Relaxed structures from a DFT study of Cl on O's site next to F on O's site in ZrO2 (P21/c)

They can include metastable forms and reference structures, such as a clean host or a free molecule. Learned potentials proposed many of the starting structures, and made any amorphous part.

A periodic cell (ClFO94Zr48, charge +2), relaxed in r2SCAN:
144
Lattice="-4.2817 -10.4501 -5.2588 4.2817 -10.4501 5.2588 -11.1779 5.2251 5.2588" pbc="T T T"
Zr -3.352 -10.213 -3.716
O -4.956 -9.118 -2.76
O -4.471 -11.814 -2.514
O -4.508 -6.595 -2.536
O -2.638 -14.819 -1.8
O -7.783 -9.597 -1.842
O -2.647 -9.604 -1.789
O -2.803 -4.515 -1.74
Zr -6.044 -10.665 -1.546
Zr -6.116 -5.516 -1.539
Zr -3.809 -13.286 -1.086
Zr -8.986 -8.075 -1.108
Zr -3.83 -8.059 -1.103
O -2.058 -17.439 -0.847
O -7.221 -12.19 -0.848
O -2.066 -12.209 -0.826
O -7.251 -7.015 -0.822
O -2.066 -7.014 -0.84
O -12.415 -6.948 -0.822
O -0.169 -19.544 -0.104
O -5.396 -14.421 -0.111
O -0.223 -14.385 -0.099
O -10.56 -9.172 -0.11
O -5.4 -9.196 -0.122
O -0.261 -9.173 -0.098
O -5.51 -4.028 -0.079
O -0.242 -3.97 -0.089
O -10.557 -3.949 -0.106
O -4.904 -11.719 0.107
O -10.075 -6.491 0.113
O -4.915 -6.511 0.104
O -3.084 -13.925 0.836
O -8.226 -8.711 0.823
O -3.085 -8.683 0.838
O -13.351 -3.439 0.848
O -3.101 -3.439 0.759
O -8.26 -3.452 0.851
Zr -1.336 -18.053 1.102
Zr -6.48 -12.83 1.095
Zr -1.353 -12.841 1.085
Zr -11.643 -7.617 1.105
Zr -6.49 -7.623 1.107
Zr -1.353 -7.601 1.1
Zr -11.605 -2.382 1.126
Zr -6.53 -2.394 1.14
Zr -1.303 -2.456 1.172
Zr -4.28 -15.458 1.53
Zr 0.904 -15.458 1.543
Zr -9.401 -10.222 1.538
Zr -4.252 -10.232 1.515
Zr 0.812 -10.17 1.491
Zr -9.408 -5.014 1.534
Zr -4.25 -5.012 1.531
Zr 0.915 -5.018 1.525
Zr -4.243 0.198 1.512
O -2.491 -0.886 1.714
O -2.558 -16.57 1.801
O -7.666 -11.313 1.818
O -2.51 -11.291 1.788
O -12.817 -6.078 1.81
O -7.664 -6.082 1.798
O -2.504 -6.06 1.788
O -7.669 -0.847 1.813
O -0.779 -14.364 2.514
O -5.848 -14.321 2.517
O -10.979 -9.093 2.524
O -5.826 -9.097 2.522
O -0.657 -9.103 2.521
O -10.981 -3.876 2.534
O -5.826 -3.873 2.524
O -0.68 -3.882 2.531
O -5.828 1.337 2.51
O -5.361 -17.029 2.746
O -10.489 -11.769 2.742
O -5.335 -11.791 2.738
O -0.222 -11.824 2.732
O -10.498 -6.57 2.75
O -5.333 -6.561 2.73
O -0.19 -6.571 2.745
O -5.348 -1.338 2.737
O -10.507 -1.336 2.754
O 1.704 -9.648 3.417
O -3.495 -4.352 3.435
O -8.682 -14.805 3.454
O -3.546 -14.841 3.465
O -8.658 -9.588 3.484
O -3.513 -9.597 3.46
O -8.666 -4.369 3.474
O -8.658 0.89 3.467
Zr -6.927 -15.884 3.739
Zr -1.797 -10.677 3.733
Zr -12.064 -10.645 3.734
Zr -6.894 -10.646 3.717
Zr -1.764 -5.451 3.739
Zr -12.077 -5.442 3.728
Zr -6.92 -5.435 3.727
Zr -12.118 -0.225 3.744
Zr -6.916 -0.198 3.733
Cl 2.421 -12.519 3.797
Zr 0.169 -13.408 4.143
Zr -4.666 -8.039 4.143
Zr -4.68 -2.821 4.145
Zr -4.698 -13.284 4.155
Zr -9.75 -13.188 4.165
Zr 0.485 -8.057 4.164
Zr -9.828 -8.041 4.164
Zr -9.843 -2.821 4.155
Zr -9.847 2.415 4.159
O -8.05 -12.179 4.447
O -2.935 -12.232 4.427
O -8.071 -7.002 4.426
O -2.934 -6.983 4.42
O -8.105 -1.741 4.42
O -1.096 -9.209 5.142
O -6.26 -3.95 5.141
O -6.273 -9.154 5.163
O -5.754 -6.487 5.348
O -0.632 -11.769 5.359
O -10.926 -11.687 5.373
O -5.758 -11.69 5.373
O -10.919 -6.458 5.38
O -0.616 -6.518 5.368
O -10.948 -1.264 5.37
O -5.779 -1.249 5.364
O -11.011 4.019 5.369
O 1.238 -8.731 6.046
O -3.946 -8.692 6.08
O -3.929 -3.46 6.065
O -9.128 -3.44 6.1
O -9.125 1.784 6.086
O -9.106 -8.616 6.164
Zr -7.286 -7.687 6.316
Zr -7.361 -2.352 6.324
Zr -2.198 -7.632 6.363
Zr -5.075 -5.002 6.746
Zr -5.112 -10.227 6.803
F -8.405 -5.858 6.777
O -8.52 -11.267 7.048
O -3.369 -6.078 7.047
O -8.517 -0.831 7.046
O -6.663 -3.813 7.748
O -6.687 -9.101 7.784
O -6.238 -6.508 7.952
Zr -7.598 -5.147 8.965

A periodic cell (ClFO94Zr48, charge +1, net moment 1 μB), relaxed in r2SCAN:
144
Lattice="-4.2817 -10.4501 -5.2588 4.2817 -10.4501 5.2588 -11.1779 5.2251 5.2588" pbc="T T T"
Zr -3.383 -10.238 -3.728
O -4.957 -9.042 -2.712
O -4.582 -11.822 -2.526
O -4.458 -6.543 -2.518
O -7.845 -9.567 -1.887
O -2.629 -14.832 -1.791
O -2.674 -9.622 -1.791
O -2.667 -4.43 -1.762
Zr -6.04 -10.596 -1.459
Zr -6.055 -5.426 -1.518
Zr -3.812 -13.283 -1.109
Zr -8.996 -8.029 -1.07
Zr -3.805 -8.039 -1.095
O -7.236 -12.147 -0.906
O -2.052 -7.015 -0.856
O -2.072 -17.454 -0.801
O -2.086 -12.206 -0.83
O -12.36 -6.991 -0.841
O -7.236 -6.964 -0.823
O -0.237 -19.617 -0.101
O -5.399 -14.385 -0.137
O -0.239 -14.406 -0.095
O -10.553 -9.19 -0.051
O -5.409 -9.176 -0.099
O -0.25 -9.192 -0.111
O -10.555 -3.958 -0.119
O -5.37 -3.958 -0.098
O -0.193 -4.007 -0.137
O -4.916 -11.694 0.112
O -10.067 -6.492 0.122
O -4.907 -6.492 0.112
O -3.081 -13.909 0.822
O -8.211 -8.714 0.811
O -3.084 -8.687 0.828
O -13.386 -3.48 0.838
O -8.241 -3.481 0.822
O -3.059 -3.387 0.866
Zr -1.188 -2.613 1.002
Zr -1.239 -17.991 1.123
Zr -6.486 -12.834 1.089
Zr -1.336 -12.841 1.105
Zr -11.645 -7.629 1.117
Zr -6.496 -7.601 1.111
Zr -1.337 -7.625 1.086
Zr -11.636 -2.402 1.093
Zr -6.513 -2.41 1.09
Cl -2.334 -0.431 1.208
Zr -4.245 -15.447 1.522
Zr 0.921 -15.424 1.548
Zr -9.413 -10.235 1.541
Zr 0.9 -10.238 1.534
Zr 0.966 -5.054 1.519
Zr -9.418 -5.006 1.535
Zr -4.253 -4.996 1.529
Zr -4.249 -10.225 1.55
Zr -4.631 0.315 1.612
O -2.481 -16.511 1.797
O -7.664 -11.308 1.791
O -2.51 -11.305 1.807
O -12.84 -6.093 1.803
O -7.681 -6.091 1.813
O -2.497 -6.057 1.773
O -7.644 -0.835 1.792
O -5.826 -14.311 2.498
O -0.67 -14.305 2.532
O -10.995 -9.109 2.544
O -5.83 -9.09 2.52
O -0.675 -9.097 2.51
O -10.998 -3.895 2.515
O -5.835 -3.878 2.519
O -0.627 -3.939 2.495
O -6.088 1.434 2.647
O -5.321 -16.985 2.74
O -5.349 -11.785 2.735
O -0.18 -11.785 2.747
O -10.512 -6.577 2.747
O -5.34 -6.551 2.733
O -0.184 -6.585 2.723
O -10.5 -1.371 2.726
O -5.368 -1.353 2.742
O -10.493 -11.803 2.761
O -8.654 -14.806 3.449
O -3.504 -14.805 3.45
O -3.506 -4.347 3.444
O -8.666 -9.584 3.463
O -3.51 -9.581 3.46
O 1.613 -9.61 3.541
O -8.67 -4.367 3.463
O -8.726 0.802 3.485
Zr -6.916 -15.887 3.726
Zr -6.927 -10.664 3.732
Zr -1.777 -10.675 3.733
Zr -12.086 -5.444 3.733
Zr -6.928 -5.442 3.734
Zr -1.784 -5.434 3.724
Zr -12.068 -0.246 3.694
Zr -12.065 -10.665 3.75
Zr -6.957 -0.225 3.774
Zr -4.699 -13.274 4.145
Zr 0.484 -13.26 4.146
Zr 0.435 -8.008 4.095
Zr -9.803 2.405 4.116
Zr -9.829 -13.295 4.154
O 2.335 -12.396 4.248
Zr -9.842 -8.049 4.166
Zr -4.697 -8.05 4.159
Zr -9.849 -2.841 4.165
Zr -4.7 -2.823 4.153
O -8.102 -12.202 4.433
O -2.974 -12.206 4.421
O -8.103 -6.975 4.435
O -2.963 -6.949 4.421
O -8.128 -1.769 4.461
O -6.276 -9.176 5.142
O -1.14 -9.132 5.125
O -6.271 -3.954 5.15
O -0.619 -6.467 5.342
O -10.921 -11.701 5.392
O -5.782 -11.714 5.365
O -0.689 -11.695 5.363
O -10.943 -6.488 5.377
O -5.779 -6.482 5.363
O -10.935 -1.28 5.365
O -5.786 -1.274 5.387
O -10.892 3.934 5.354
O -9.106 -8.663 6.114
O -3.956 -8.688 6.082
O -9.121 -3.46 6.122
O -3.937 -3.455 6.059
O -9.106 1.756 6.092
F 1.066 -8.448 6.188
Zr -7.354 -7.604 6.368
Zr -2.22 -7.574 6.357
Zr -7.353 -2.42 6.37
Zr -5.122 -10.228 6.775
Zr -5.124 -4.998 6.778
O -8.531 -11.304 7.045
O -8.514 -6.03 7.044
O -3.377 -6.046 7.056
O -8.511 -0.874 7.085
O -6.711 -9.103 7.762
O -6.701 -3.893 7.786
O -6.195 -6.563 7.983
Zr -7.801 -5.459 8.996

A periodic cell (ClFO94Zr48), relaxed in r2SCAN:
144
Lattice="-4.2817 -10.4501 -5.2588 4.2817 -10.4501 5.2588 -11.1779 5.2251 5.2588" pbc="T T T"
Zr -3.389 -10.238 -3.73
O -4.964 -9.042 -2.719
O -4.587 -11.822 -2.53
O -4.46 -6.543 -2.518
O -7.853 -9.55 -1.884
O -2.632 -14.832 -1.788
O -2.676 -9.621 -1.793
O -2.669 -4.43 -1.764
Zr -6.053 -10.595 -1.464
Zr -6.058 -5.427 -1.519
Zr -3.816 -13.282 -1.11
Zr -9.012 -8.016 -1.073
Zr -3.81 -8.041 -1.098
O -7.243 -12.141 -0.901
O -2.056 -7.016 -0.858
O -2.069 -17.453 -0.808
O -2.087 -12.206 -0.835
O -12.374 -6.987 -0.825
O -7.237 -6.954 -0.819
O -0.237 -19.617 -0.106
O -5.401 -14.386 -0.138
O -0.242 -14.406 -0.093
O -5.413 -9.174 -0.1
O -0.25 -9.193 -0.112
O -10.557 -3.955 -0.121
O -5.369 -3.959 -0.1
O -0.199 -4.006 -0.137
O -10.551 -9.182 -0.024
O -4.915 -11.694 0.109
O -10.075 -6.487 0.126
O -4.904 -6.493 0.111
O -3.082 -13.904 0.819
O -8.202 -8.716 0.811
O -3.085 -8.689 0.823
O -13.39 -3.478 0.838
O -8.241 -3.482 0.823
O -3.054 -3.399 0.858
Zr -1.191 -2.605 1.003
Zr -1.243 -17.991 1.117
Zr -6.491 -12.83 1.087
Zr -1.339 -12.839 1.103
Zr -11.647 -7.632 1.12
Zr -6.496 -7.602 1.111
Zr -1.337 -7.627 1.084
Zr -11.635 -2.404 1.091
Zr -6.498 -2.41 1.088
Cl -2.376 -0.445 1.223
Zr -4.25 -15.446 1.522
Zr 0.919 -15.423 1.55
Zr -9.413 -10.229 1.537
Zr -4.25 -10.226 1.549
Zr 0.902 -10.238 1.53
Zr 0.962 -5.054 1.519
Zr -9.417 -5.003 1.534
Zr -4.253 -4.998 1.53
Zr -4.669 0.358 1.653
O -2.479 -16.504 1.794
O -7.662 -11.306 1.795
O -2.511 -11.306 1.803
O -12.845 -6.09 1.805
O -7.685 -6.096 1.815
O -2.497 -6.063 1.773
O -7.627 -0.831 1.783
O -5.826 -14.3 2.497
O -0.671 -14.301 2.532
O -5.829 -9.092 2.521
O -0.671 -9.1 2.504
O -11 -3.899 2.51
O -5.847 -3.904 2.513
O -0.628 -3.937 2.494
O -10.997 -9.109 2.554
O -5.347 -11.778 2.735
O -0.178 -11.783 2.74
O -10.515 -6.58 2.747
O -5.339 -6.557 2.734
O -0.183 -6.587 2.72
O -10.505 -1.38 2.723
O -5.317 -1.398 2.704
O -6.188 1.479 2.713
O -5.305 -16.943 2.754
O -10.493 -11.799 2.758
O -8.656 -14.801 3.45
O -3.497 -14.793 3.446
O -3.507 -4.347 3.438
O -8.665 -9.582 3.465
O -3.506 -9.58 3.452
O 1.615 -9.613 3.536
O -8.676 -4.38 3.466
O -8.75 0.778 3.492
Zr -6.92 -15.894 3.723
Zr -12.066 -10.665 3.749
Zr -6.924 -10.661 3.734
Zr -1.772 -10.677 3.737
Zr -12.085 -5.441 3.73
Zr -6.926 -5.444 3.733
Zr -1.788 -5.441 3.728
Zr -12.068 -0.246 3.691
Zr -6.913 -0.223 3.741
Zr -9.832 -13.292 4.149
Zr -4.7 -13.272 4.146
Zr 0.48 -13.254 4.149
Zr 0.433 -8.013 4.096
Zr -4.712 -2.823 4.146
Zr -9.799 2.389 4.114
O 2.331 -12.391 4.249
Zr -4.685 -8.052 4.166
Zr -9.843 -8.049 4.168
Zr -9.836 -2.834 4.168
O -8.103 -12.201 4.431
O -2.982 -12.201 4.42
O -8.104 -6.979 4.435
O -2.961 -6.944 4.421
O -8.127 -1.782 4.464
O -6.277 -9.175 5.144
O -1.153 -9.13 5.107
O -6.274 -3.957 5.149
O -0.694 -11.696 5.35
O -0.603 -6.465 5.338
O -10.919 -11.7 5.389
O -5.783 -11.713 5.365
O -10.944 -6.488 5.373
O -5.777 -6.484 5.364
O -10.941 -1.279 5.365
O -5.772 -1.27 5.387
O -10.9 3.938 5.354
O -9.108 -8.663 6.115
O -3.946 -8.706 6.072
O -9.123 -3.458 6.128
O -3.934 -3.457 6.059
O -9.114 1.759 6.1
F 1.089 -8.452 6.168
Zr -7.35 -7.605 6.367
Zr -2.187 -7.6 6.369
Zr -7.353 -2.413 6.359
Zr -5.115 -10.226 6.783
Zr -5.112 -5.001 6.779
O -8.534 -11.305 7.043
O -8.513 -6.032 7.041
O -3.37 -6.044 7.064
O -8.512 -0.869 7.084
O -6.727 -9.106 7.76
O -6.7 -3.893 7.783
O -6.195 -6.568 7.983
Zr -7.799 -5.458 8.994
